Relaxed structures: amorphous SiO2/HfO2 with an oxide layer of 75% W and 25% Zr

Each slab has the added oxide between SiO2 below and HfO2 above. Learned potentials melted, quenched and relaxed it. DFT then relaxed only its middle, for up to 12 steps.

A slab (Hf24O118Si24W6Zr2), relaxed in r2SCAN:
174
Lattice="10.5 0 0 0 10.5 0 0 0 31" pbc="T T F"
O 8.882 0.385 5.305
O 0.942 1.291 5.398
O 3.593 0.827 5.532
O 0.524 9.231 5.527
O 6.196 0.616 5.617
O 0.556 6.672 5.759
Si 10.387 0.167 5.885
O 2.601 3.229 6.04
Si 2.325 1.642 6.141
O 7.774 2.646 6.098
Si 7.65 1.052 6.151
O 9.667 4.363 6.256
O 2.803 8.039 6.264
O 5.389 7.23 6.447
Si 1.197 8.036 6.38
Si 4.857 0.524 6.516
O 7.023 5.058 6.521
Si 0.125 5.529 6.826
Si 8.195 3.984 6.877
O 4.294 5.002 6.852
Si 5.708 5.776 7.109
Si 4.173 8.086 7.124
O 4.696 9.592 7.217
Si 2.924 4.26 7.255
O 10.269 0.291 7.495
O 1.544 5.079 7.486
O 7.701 0.554 7.703
O 2.305 1.253 7.744
O 4.858 1.587 7.773
O 9.619 6.216 7.919
O 0.794 8.129 7.977
O 8.791 8.791 8.399
Si 8.999 10.402 8.405
O 8.339 3.732 8.474
O 3.883 7.493 8.618
Si 3.509 1.893 8.651
O 3.242 3.494 8.66
O 5.988 5.991 8.696
Si 9.894 7.629 8.656
Si 5.104 7.04 9.619
O 9.275 0.506 9.879
O 3.37 1.062 10.022
Si 8.669 3.979 10.032
O 5.802 8.468 9.996
O 10.033 7.318 10.228
O 10.275 3.932 10.35
O 8.158 5.439 10.548
O 7.939 2.681 10.713
O 7.021 0.117 11.009
Si 8.298 1.129 11.008
O 4.736 6.36 11.034
Si 8.874 6.763 11.221
Si 6.647 9.057 11.228
O 1.122 1.898 11.273
Si 2.517 1.077 11.402
O 7.875 8.045 11.428
Si 0.789 3.484 11.532
O 2.295 4.152 11.552
O 2.162 10.142 12.075
O 3.553 1.904 12.349
O 8.959 1.145 12.504
O 4.772 4.192 12.519
Si 4.984 5.805 12.545
Si 3.34 3.487 12.612
O 5.779 9.099 12.64
O 9.389 6.381 12.675
O 0.191 3.813 12.983
O 6.41 6.153 13.174
O 7.88 3.47 13.441
O 3.829 6.316 13.548
Si 1.797 9.785 13.632
O 2.735 8.532 14.045
W 8.42 1.997 14.11
O 2.64 3.448 14.104
O 0.317 9.341 14.079
O 7.28 0.295 14.237
Zr 8.113 6.349 14.205
O 4.391 0.274 14.414
O 1.972 0.74 14.41
W 5.806 9.777 14.368
Si 2.795 6.994 14.574
O 1.464 6.095 14.721
O 8.638 8.183 14.803
Zr 0.612 4.255 14.882
O 9.921 2.312 14.964
O 9.339 5.148 15.229
O 5.688 8.194 15.233
W 3.053 1.906 15.399
O 4.707 2.496 15.543
O 7.288 2.323 15.671
W 10.105 8.778 15.807
O 3.453 6.979 16.098
O 7.313 6.287 16.28
O 2.002 3.178 16.374
O 1.405 8.613 16.471
O 9.519 10.207 16.521
O 5.88 10.407 16.469
O 5.247 4.75 16.555
Hf 5.451 6.798 16.75
W 6.253 3.259 16.82
O 2.949 0.916 16.887
O 9.8 7.398 17.038
O 10.443 4.273 17.304
Hf 8.934 5.634 17.372
O 7.597 3.996 17.691
Hf 2.462 7.676 17.869
O 5.638 2.128 18.05
O 3.822 9.228 17.985
O 6.306 8.246 18.122
W 5.735 9.94 18.143
Hf 1.436 3.642 18.347
O 4.307 6.66 18.462
Hf 2.684 0.377 18.834
O 1.731 5.828 18.761
O 7.217 0.192 18.867
O 0.861 1.688 18.968
O 3.124 2.474 19.138
O 1.52 9.118 19.218
O 8.622 6.171 19.274
O 4.646 0.362 19.546
O 5.517 4.264 19.668
Hf 4.952 2.457 19.989
O 9.193 9.145 20.151
Hf 4.593 5.857 20.252
O 0.541 3.945 20.354
Hf 8.004 0.276 20.732
Hf 8.229 7.426 20.678
Hf 1.346 5.803 20.788
O 3.084 4.464 20.875
O 2.892 7.207 20.89
Hf 0.576 9.23 20.945
O 2.238 0.476 20.973
Hf 0.867 2.04 20.955
O 6.677 1.877 21.073
O 6.356 6.434 21.081
O 10.489 7.279 21.192
O 6.867 9.174 21.161
O 10.028 0.662 21.273
O 4.343 2.243 22.112
O 4.338 9.283 22.328
O 4.38 5.779 22.462
O 7.951 7.4 22.734
O 7.803 0.441 22.796
Hf 3.386 0.468 22.815
O 1.905 2.338 22.793
O 7.726 4.017 22.797
O 1.891 5.687 22.843
O 1.821 9.196 22.788
Hf 3.433 4.022 22.887
Hf 3.433 7.557 22.883
Hf 6.32 2.254 23.119
Hf 6.319 5.758 23.119
Hf 6.32 9.255 23.122
O 5.43 0.505 23.744
O 5.431 4.005 23.737
O 5.429 7.505 23.746
O 9.905 2.245 23.776
O 9.904 5.751 23.778
O 9.904 9.249 23.787
Hf 8.842 0.503 24.492
Hf 8.843 4.003 24.479
Hf 8.842 7.503 24.488
O 2.482 0.501 24.665
Hf 1.155 2.25 24.712
O 2.484 4.005 24.664
Hf 1.156 5.752 24.714
O 2.486 7.503 24.675
Hf 1.157 9.249 24.718
O 7.628 2.253 24.839
O 7.626 5.747 24.834
O 7.625 9.249 24.845
O 0.116 0.503 25.561
O 0.117 3.998 25.552
O 0.115 7.497 25.559

A slab (Hf24O118Si24W6Zr2), relaxed in r2SCAN:
174
Lattice="10.5 0 0 0 10.5 0 0 0 31" pbc="T T F"
O 8.595 2.858 5.495
O 0.786 3.398 5.672
O 10.207 0.818 5.76
O 5.875 2.416 5.817
O 2.65 5.409 5.834
O 3.262 2.797 5.97
O 3.583 8.041 6.044
O 1.741 9.798 6.036
Si 10.053 2.413 6.098
O 4.184 0.282 6.256
Si 7.246 3.088 6.397
Si 2.167 3.931 6.375
Si 4.482 1.883 6.501
O 9.866 8.601 6.454
O 5.073 6.066 6.608
Si 3.532 6.531 6.648
O 7.477 7.368 6.645
Si 3.209 9.513 6.631
Si 0.245 10.005 6.57
O 7.181 4.684 6.679
Si 6.567 6.095 7.182
Si 8.673 8.107 7.478
O 10.048 2.59 7.708
O 7.49 2.323 7.806
O 2.063 4.099 8.009
O 4.572 2.184 8.09
O 2.935 6.519 8.168
O 3.147 9.309 8.234
O 0.291 10.341 8.16
O 8.343 9.506 8.273
Si 8.811 2.454 8.728
O 8.938 7.068 8.747
O 6.499 6.269 8.803
Si 2.335 5.307 9.08
Si 9.527 10.202 9.17
O 4.96 0.131 9.6
Si 4.915 1.742 9.577
O 8.987 1.141 9.65
O 8.979 3.735 9.656
Si 3.737 9.582 9.691
Si 7.707 6.678 9.836
O 0.998 5.795 9.881
O 6.31 2.313 10.18
O 3.427 4.992 10.248
O 4.386 8.271 10.403
O 10.053 9.356 10.393
O 3.771 2.248 10.604
O 2.565 10.14 10.654
O 7.777 5.397 11.001
O 7.421 7.7 11.01
Si 8.769 4.109 11.2
Si 0.606 5.95 11.468
Si 6.759 1.957 11.709
O 7.008 0.377 11.787
O 10.145 4.677 11.839
Si 3.415 5.28 11.85
O 10.361 7.318 11.883
Si 10.174 8.939 11.931
O 8.073 2.873 11.981
Si 4.577 8.086 11.997
Si 3.896 2.339 12.224
O 4.598 6.424 12.189
O 2.007 5.934 12.275
Si 2.449 10.141 12.289
O 3.533 3.874 12.641
O 0.919 9.735 12.619
O 5.465 2.232 12.654
O 5.988 8.568 12.697
O 3.429 8.914 12.749
O 8.846 9.386 12.702
O 2.966 1.121 12.801
Si 7.256 9.716 12.863
Zr 7.049 6.549 12.97
O 7.8 4.816 13.764
O 8.066 7.517 14.191
O 7.082 10.119 14.391
O 5.595 6.405 14.616
O 7.636 2.319 14.978
O 2.565 9.758 15.132
O 0.831 6.458 15.155
W 8.058 3.924 15.345
O 9.832 3.946 15.666
Zr 8.015 8.964 15.708
O 6.658 4.762 16.278
O 9.871 8.473 16.322
W 5.428 6.577 16.389
O 4.146 7.793 16.453
W 0.374 6.987 16.701
O 6.795 7.804 16.676
W 2.854 9.448 16.787
O 8.044 0.127 17.008
O 4.357 5.265 17.206
O 9.5 5.916 17.333
O 4.899 2.577 17.401
O 4.388 10.259 17.358
O 10.155 2.01 17.471
O 1.761 8.029 17.472
O 1.962 0.31 17.584
O 8.137 3.334 17.581
Hf 10.365 4.045 17.734
O 1.372 5.449 17.733
W 8.54 1.433 18.088
Hf 6.138 3.879 18.198
Hf 3.56 1.495 18.258
O 6.347 6.098 18.357
O 2.107 3.003 18.655
Hf 3.082 5.369 18.873
O 6.914 1.794 19.12
O 9.309 0.653 19.479
O 4.675 4.179 19.635
O 3.544 7.048 19.701
O 8.691 7.454 19.661
O 10.039 3.927 19.777
O 4.267 0.968 20.05
O 7.34 4.586 20.013
W 7.163 6.542 19.955
O 6.051 7.83 20.43
Hf 1.319 2.953 20.572
O 2.372 4.763 20.704
O 1.243 0.935 20.75
Hf 6.362 1.021 21.032
O 7.802 10.21 21.347
Hf 4.179 7.898 21.423
Hf 9.541 0.723 21.518
O 7.977 2.309 21.519
Hf 8.807 4.134 21.483
O 2.619 9.097 21.537
Hf 4.109 4.119 21.599
Hf 9.425 7.639 21.64
Hf 3.106 0.486 21.686
O 7.844 6.197 21.736
O 2.768 2.58 21.916
O 10.355 2.711 22.046
O 4.865 5.993 22.044
O 10.41 6.04 21.996
O 5.084 9.834 21.958
O 5.368 2.522 22.05
O 10.311 9.408 22.05
O 3.935 0.784 23.683
O 9.186 0.79 23.677
O 3.932 4.288 23.681
O 9.18 4.29 23.678
O 3.934 7.788 23.684
O 9.183 7.782 23.681
O 1.211 0.783 23.879
O 6.463 0.784 23.87
O 1.209 4.285 23.883
O 6.459 4.285 23.871
O 1.211 7.778 23.882
O 6.46 7.785 23.872
Hf 0.096 2.534 24.165
Hf 5.345 2.534 24.162
Hf 0.095 6.031 24.171
Hf 5.345 6.034 24.161
Hf 0.098 9.532 24.164
Hf 5.344 9.535 24.165
Hf 2.682 0.782 25.268
Hf 7.932 0.784 25.26
Hf 2.683 4.282 25.269
Hf 7.929 4.284 25.262
Hf 2.682 7.781 25.271
Hf 7.93 7.783 25.263
O 3.975 2.533 25.634
O 9.223 2.536 25.633
O 3.978 6.034 25.637
O 9.224 6.033 25.642
O 3.976 9.537 25.64
O 9.224 9.537 25.631
O 1.534 2.533 25.695
O 6.782 2.534 25.688
O 1.536 6.031 25.701
O 6.783 6.035 25.686
O 1.533 9.53 25.694
O 6.783 9.535 25.689

A slab (Hf24O118Si24W6Zr2), relaxed in r2SCAN:
174
Lattice="10.5 0 0 0 10.5 0 0 0 30" pbc="T T F"
O 2.804 2.815 5.088
O 8.186 3.61 5.069
O 5.684 2.677 5.236
O 4.209 0.537 5.299
O 9.304 6.249 5.326
O 0.268 4.088 5.409
O 7.726 0.898 5.453
O 0.856 7.983 5.511
Si 4.201 2.12 5.661
Si 7.235 2.443 5.744
Si 9.264 4.665 5.743
O 6.186 9.282 5.732
O 3.549 8.567 5.819
O 8.827 8.846 5.752
Si 1.425 3.113 5.98
Si 9.853 7.605 6.062
Si 4.667 9.713 6.12
Si 7.643 9.903 6.145
O 0.707 1.694 6.374
Si 2.077 8.446 6.494
O 1.689 9.894 7.099
O 4.124 2.274 7.267
O 8.797 4.752 7.297
O 7.365 2.613 7.366
O 1.978 3.761 7.365
Si 0.971 0.713 7.656
O 2.145 7.383 7.727
O 10.065 7.369 7.688
O 4.688 10.034 7.708
O 7.71 10.076 7.756
Si 2.926 2.761 8.234
Si 7.881 3.848 8.284
O 10.11 0.345 8.419
O 1.993 1.491 8.664
Si 0.854 7.152 8.692
Si 8.624 0.138 8.948
O 6.659 4.704 8.885
Si 4.754 10.092 9.314
O 0.855 5.708 9.411
O 8.71 3.196 9.528
O 3.473 3.583 9.458
O 0.718 8.309 9.819
O 6.02 9.286 9.918
O 4.847 1.086 9.983
O 3.431 9.389 9.961
O 6.55 6.877 10.322
O 8.22 0.364 10.384
Si 6.448 5.294 10.392
Si 3.675 4.03 10.993
O 5.02 4.9 10.979
Si 0.876 5.304 11
Si 8.803 3.625 11.114
Si 6.161 8.209 11.123
O 10.309 4.154 11.344
O 7.666 4.758 11.312
O 2.343 4.821 11.421
Si 0.654 8.192 11.437
Si 4.704 1.335 11.609
Si 3.493 9.164 11.586
O 0.454 6.635 11.799
O 3.869 2.689 11.871
O 4.707 8.118 11.867
O 9.923 9.009 12.024
O 2.055 8.668 12.096
O 3.891 0.091 12.247
O 7.307 8.491 12.208
O 6.142 1.459 12.319
O 8.558 2.533 12.262
Si 7.571 1.536 13.044
Si 8.599 9.104 12.956
O 8.293 0.144 13.283
O 4.044 5.115 13.493
O 8.92 8.359 14.362
O 0.478 5.943 14.479
O 7.295 2.066 14.603
O 0.716 9.844 14.659
O 10.349 2.093 14.95
O 4.716 2.771 15.048
O 2.031 3.762 15.007
W 3.715 4.32 14.968
O 8.469 4.668 15
Hf 0.358 7.769 15.201
Zr 10.478 4.205 15.257
O 3.512 10.116 15.387
W 10.458 0.509 15.819
O 2.239 7.519 15.957
O 8.724 0.184 16.097
W 6.328 2.438 16.115
O 6.239 9.731 16.11
O 6.975 6.909 16.22
O 4.004 5.494 16.28
O 6.438 4.167 16.365
O 9.391 6.892 16.407
Hf 8.136 8.668 16.495
W 8.092 5.526 16.596
W 4.571 10.034 16.704
O 10.373 8.988 16.861
O 4.903 1.397 17.079
O 9.851 4.566 17.084
O 0.836 0.955 17.314
O 4.386 8.324 17.385
W 2.858 6.784 17.513
O 7.148 1.953 17.617
O 1.789 5.382 17.683
O 7.568 5.221 18.343
O 8.248 8.326 18.373
O 1.907 7.815 18.591
O 4.293 6.417 18.789
O 4.05 10.347 18.77
O 1.769 2.983 18.885
Zr 10.366 8.602 18.897
O 9.407 0.028 19.042
O 4.792 3.278 19.087
Hf 5.537 1.382 19.225
O 9.72 3.047 19.2
Hf 0.485 4.685 19.191
O 10.067 6.593 19.252
Hf 0.502 1.418 19.404
Hf 5.208 8.335 19.4
Hf 5.623 5.069 19.606
O 6.457 9.935 19.606
O 1.242 9.92 19.796
O 6.495 7.057 20.116
O 7.128 1.705 20.41
Hf 8.437 6.539 20.526
Hf 3.012 3.333 20.553
O 1.792 4.835 20.623
Hf 8.223 10.351 20.58
Hf 8.435 3.195 20.718
Hf 2.968 10.347 20.689
O 7.171 4.743 20.817
O 1.886 1.572 20.925
O 9.221 8.487 20.931
O 4.418 1.358 20.954
O 4.179 8.663 20.995
O 9.603 1.4 21.147
O 4.455 4.786 21.126
O 9.65 4.904 21.055
O 3.161 3.183 22.742
O 8.412 3.191 22.745
O 3.166 6.689 22.741
O 8.414 6.687 22.746
O 3.164 10.194 22.745
O 8.416 10.187 22.746
O 0.44 3.188 22.941
O 5.69 3.186 22.939
O 0.442 6.686 22.935
O 5.692 6.689 22.942
O 0.442 10.187 22.943
O 5.694 10.188 22.936
Hf 4.575 1.436 23.229
Hf 9.828 1.437 23.229
Hf 4.579 4.937 23.225
Hf 9.826 4.937 23.229
Hf 4.58 8.439 23.227
Hf 9.828 8.436 23.23
Hf 1.913 3.186 24.328
Hf 7.161 3.186 24.329
Hf 1.914 6.685 24.324
Hf 7.165 6.686 24.332
Hf 1.914 10.187 24.331
Hf 7.163 10.187 24.329
O 3.207 1.439 24.705
O 8.455 1.439 24.7
O 3.208 4.936 24.695
O 8.457 4.939 24.704
O 3.208 8.439 24.697
O 8.458 8.437 24.702
O 0.765 1.438 24.756
O 6.014 1.436 24.755
O 0.767 4.94 24.754
O 6.016 4.937 24.754
O 0.767 8.434 24.755
O 6.017 8.441 24.757

A slab (Hf24O118Si24W6Zr2), relaxed in r2SCAN:
174
Lattice="10.5 0 0 0 10.5 0 0 0 30" pbc="T T F"
O 7.322 1.73 5.068
O 6.641 9.567 5.148
O 9.236 10.458 5.177
O 7.495 7.1 5.334
O 0.609 8.67 5.293
O 7.77 4.581 5.386
O 1.306 0.767 5.536
Si 7.697 0.242 5.62
O 10.034 6.24 5.599
O 4.83 7.526 5.735
O 2.22 6.694 5.793
Si 0.179 10.134 5.831
Si 6.352 8.117 5.88
O 3.028 2.708 6.007
Si 7.357 3.101 5.974
Si 8.454 5.959 5.976
O 4.219 4.967 6.096
Si 0.727 7.261 6.094
Si 3.73 6.478 6.36
O 5.844 3.1 6.592
Si 1.938 1.7 6.708
Si 4.263 3.494 6.763
O 8.655 2.882 6.903
O 7.672 0.173 7.254
O 0.671 2.4 7.509
O 6.643 8.289 7.463
O 0.143 10.117 7.461
O 8.443 6.073 7.609
O 0.541 7.594 7.694
O 2.887 0.908 7.795
O 3.634 6.554 7.958
Si 9.725 2.888 8.09
Si 7.491 9.409 8.263
O 3.903 3.24 8.355
Si 0.024 8.908 8.542
O 10.012 4.357 8.725
O 8.89 8.743 8.733
Si 3.368 1.858 9.032
Si 9.228 5.744 9.058
O 9.227 1.928 9.278
O 6.65 9.894 9.5
Si 3.904 6.538 9.559
O 4.608 1.132 9.712
O 2.126 2.211 10.014
O 10.431 6.39 9.991
O 0.486 9.228 10.036
O 4.524 7.947 10.089
O 4.793 5.302 10.171
O 8.037 5.991 10.171
O 2.462 6.32 10.187
Si 5.914 0.507 10.383
O 6.974 1.663 10.674
Si 8.589 1.722 10.738
Si 1.145 6.003 11.024
O 9.057 0.242 11.198
Si 9.953 9.419 11.294
Si 2.026 3.006 11.432
O 1.152 4.391 11.404
Si 4.389 8.89 11.416
O 2.86 9.396 11.444
Si 7.98 6.917 11.518
Si 4.735 4.499 11.6
O 9.085 8.105 11.625
O 5.394 10.139 11.631
O 8.953 2.925 11.749
O 3.573 3.39 11.73
O 6.55 7.641 11.728
O 6.167 3.856 11.948
O 1.179 6.98 12.32
O 1.436 1.928 12.502
O 0.427 9.766 12.56
O 4.494 5.549 12.819
O 7.869 5.952 12.876
O 4.329 8.152 12.919
Zr 7.728 3.708 13.097
Hf 2.204 8.56 13.1
Si 0.96 0.664 13.412
Hf 5.824 6.81 13.364
O 7.403 1.979 13.962
O 2.11 10.323 14.149
O 10.193 1.128 14.27
O 6.438 4.807 14.928
O 9.106 3.593 15.029
O 2.527 7.608 14.995
O 0.846 5.603 15.234
Zr 8.598 1.419 15.374
O 5.907 7.391 15.379
W 10.497 4.242 16.029
O 6.645 0.706 16.11
O 9.104 10.018 16.166
O 1.075 2.95 16.348
W 6.107 5.868 16.321
W 1.55 7.21 16.414
O 10.245 7.656 16.42
O 4.63 5.452 17.171
O 4.599 9.474 17.254
W 5.49 0.499 17.431
O 4.308 1.802 17.352
O 8.868 1.971 17.549
O 2.113 5.901 17.5
O 7.437 5.966 17.494
W 9.242 8.893 17.54
O 9.835 4.879 17.553
O 2.056 8.492 17.556
O 7.57 8.659 17.858
O 10.033 9.969 18.735
O 6.94 0.766 18.775
O 2.119 0.39 19.048
O 7.293 3.673 18.981
O 9.638 7.228 18.98
O 2.109 3.73 19.076
O 4.596 3.744 19.138
Hf 3.393 5.392 19.06
Hf 3.318 9.181 19.099
W 8.312 2.127 19.243
Hf 8.636 5.433 19.18
O 4.274 7.315 19.162
O 4.615 0.313 19.333
Hf 3.199 2.064 19.446
O 9.61 3.584 19.683
O 1.753 5.833 20.378
O 6.944 5.76 20.36
O 1.747 8.786 20.353
Hf 0.585 0.105 20.46
O 9.371 1.3 20.514
Hf 5.864 3.86 20.617
Hf 0.819 3.98 20.629
Hf 0.323 7.382 20.63
O 6.911 8.937 20.593
Hf 6.041 0.173 20.73
Hf 5.685 7.375 20.656
O 1.499 2.048 20.834
O 6.999 2.083 20.858
O 4.371 2.148 21.115
O 4.457 5.492 21.057
O 9.72 5.6 21.063
O 4.398 9.085 21.088
O 9.832 9.066 21.193
O 0.332 0.298 22.739
O 5.581 0.298 22.728
O 0.33 3.796 22.735
O 5.579 3.801 22.729
O 0.332 7.302 22.734
O 5.58 7.298 22.727
O 3.053 0.302 22.921
O 8.306 0.299 22.928
O 3.049 3.799 22.92
O 8.304 3.8 22.928
O 3.054 7.3 22.928
O 8.302 7.302 22.923
Hf 4.169 2.051 23.208
Hf 9.421 2.05 23.22
Hf 4.167 5.549 23.21
Hf 9.417 5.553 23.214
Hf 9.421 9.05 23.219
Hf 4.17 9.051 23.208
Hf 1.588 0.299 24.32
Hf 6.833 0.298 24.314
Hf 1.583 3.798 24.318
Hf 6.83 3.799 24.315
Hf 1.583 7.299 24.319
Hf 6.83 7.299 24.313
O 2.733 2.05 24.737
O 7.978 2.049 24.741
O 0.289 2.051 24.696
O 5.537 2.052 24.681
O 2.728 5.545 24.739
O 0.285 5.554 24.686
O 5.533 5.55 24.685
O 7.976 5.552 24.738
O 0.291 9.048 24.694
O 7.979 9.047 24.741
O 2.734 9.053 24.738
O 5.537 9.05 24.682

A slab (Hf24O118Si24W6Zr2), relaxed in r2SCAN:
174
Lattice="10.5 0 0 0 10.5 0 0 0 31" pbc="T T F"
O 2.17 0.05 5.538
O 9.89 1.242 5.498
O 4.675 0.869 5.564
O 7.197 1.579 5.741
O 4.207 8.718 5.9
O 5.341 3.475 6.019
Si 0.76 0.581 6.191
Si 3.661 10.243 6.168
Si 5.706 1.906 6.284
O 4.379 6.017 6.278
O 2.787 3.875 6.38
Si 8.631 1.666 6.491
Si 4.265 4.461 6.733
Si 4.683 7.5 6.89
O 0.191 9.733 6.898
O 0.354 4.46 7.049
O 1.183 1.843 7.116
O 8.65 3.185 7.08
O 6.298 7.531 7.152
Si 1.56 3.396 7.328
O 8.454 5.859 7.455
O 8.646 0.603 7.733
Si 9.352 4.511 7.684
O 3.704 10.429 7.793
O 5.608 1.663 7.9
Si 7.62 7.162 8.039
O 8.622 8.437 8.036
Si 9.533 9.768 8.04
O 3.813 7.754 8.246
O 4.452 4.374 8.357
Si 4.726 0.668 8.824
O 2.054 3.38 8.873
O 9.582 4.357 9.28
O 5.777 9.923 9.337
O 10.279 10.096 9.436
Si 3.281 4.303 9.492
O 6.927 7.283 9.508
Si 3.395 7.415 9.774
O 3.062 5.833 9.931
O 4.003 1.058 10.174
O 9.367 1.95 10.19
O 1.974 8.11 10.233
Si 6.117 8.577 10.199
Si 10.433 0.776 10.541
O 1.455 1.365 10.551
Si 9.341 3.5 10.664
O 4.68 7.905 10.657
O 3.533 3.405 10.784
Si 2.911 1.902 11.008
O 9.739 7.92 10.984
O 7.883 3.988 11.274
Si 0.83 7.798 11.357
O 7.213 8.947 11.392
O 0.97 6.257 11.832
O 10.352 3.574 11.938
Si 8.395 7.95 11.921
O 10.094 0.109 11.961
O 7.616 6.536 12.049
Si 7.543 4.991 12.494
O 2.958 1.8 12.619
O 1.179 8.713 12.683
O 3.853 9.537 12.775
O 2.535 4.453 12.951
O 6.1 4.65 13.163
Si 1.689 5.781 13.195
O 9.026 8.224 13.458
O 8.691 4.92 13.646
O 2.742 6.938 13.613
Si 2.81 3.021 13.677
W 2.817 8.825 13.896
Zr 10.327 10.175 13.864
Zr 10.214 3.323 13.963
O 9.587 1.5 14.075
O 0.519 5.502 14.316
O 4.215 3.201 14.441
O 1.53 2.784 14.604
Si 5.348 4.326 14.556
O 1.769 10.169 14.585
Hf 9.283 6.596 14.839
O 4.734 5.665 15.226
O 4.079 8.364 15.253
O 0.618 7.773 15.429
O 6.407 3.502 15.54
O 7.565 8.205 15.646
O 6.59 0.337 15.695
O 7.669 5.766 15.809
O 9.399 10.156 15.896
O 9.408 3.842 15.959
Si 4.314 6.975 16.095
W 7.738 9.817 16.423
W 7.784 3.784 16.699
O 2.805 6.758 16.739
O 9.556 6.845 17
W 1.004 7.136 17.105
O 5.452 7.152 17.225
Hf 7.438 6.924 17.443
O 7.916 2.266 17.51
O 7.203 4.926 18.126
O 0.96 5.571 18.132
O 1.074 8.576 18.139
O 7.376 9.066 18.137
O 5.627 1.652 18.667
O 7.669 6.951 19.657
O 4.822 9.948 19.814
O 2.24 0.295 19.903
O 10.33 2.954 19.917
O 2.219 3.344 20.018
O 7.557 3.314 20.035
O 5.097 3.689 20.042
O 2.402 7.092 19.998
O 10.374 0.191 20.125
W 6.409 1.867 20.142
Hf 1.243 5.431 20.122
O 5.228 6.961 20.058
O 10.409 7.088 20.072
Hf 6.383 8.746 20.073
O 7.347 0.252 20.155
Hf 6.449 5.249 20.212
Hf 1.149 8.818 20.248
W 1.23 1.775 20.499
Hf 9.019 7.013 21.442
Hf 3.839 10.425 21.416
Hf 8.948 0.009 21.541
Hf 9.085 3.459 21.487
Hf 3.784 3.595 21.496
Hf 3.837 7.056 21.487
O 7.892 8.731 21.517
O 7.947 5.24 21.593
O 2.715 5.276 21.62
O 5.241 1.672 21.686
O 2.624 8.847 21.681
O 2.642 1.767 21.824
O 10.484 5.152 21.81
O 8.065 1.788 21.935
O 10.411 8.792 21.937
O 0.135 1.797 22.024
O 5.229 5.271 21.987
O 5.219 8.767 21.977
O 4.108 0.008 23.607
O 9.359 0.005 23.6
O 4.117 3.501 23.606
O 9.368 3.495 23.602
O 4.11 7.01 23.61
O 9.362 7.005 23.602
O 1.386 0.006 23.801
O 6.636 0.004 23.802
O 1.396 3.502 23.794
O 6.645 3.503 23.794
O 1.388 7.005 23.801
O 6.637 7.006 23.803
Hf 0.274 1.754 24.086
Hf 5.524 1.755 24.089
Hf 0.279 5.25 24.085
Hf 5.528 5.252 24.09
Hf 0.273 8.755 24.087
Hf 5.521 8.756 24.095
Hf 2.857 0.006 25.191
Hf 8.109 0.003 25.187
Hf 2.861 3.502 25.188
Hf 8.113 3.5 25.185
Hf 2.859 7.005 25.192
Hf 8.112 7.003 25.187
O 9.402 1.749 25.56
O 1.71 1.758 25.616
O 4.152 1.755 25.563
O 6.962 1.756 25.615
O 9.407 5.249 25.553
O 1.716 5.252 25.614
O 4.156 5.254 25.559
O 6.968 5.251 25.615
O 1.71 8.755 25.614
O 4.151 8.76 25.567
O 6.963 8.754 25.617
O 9.403 8.755 25.557
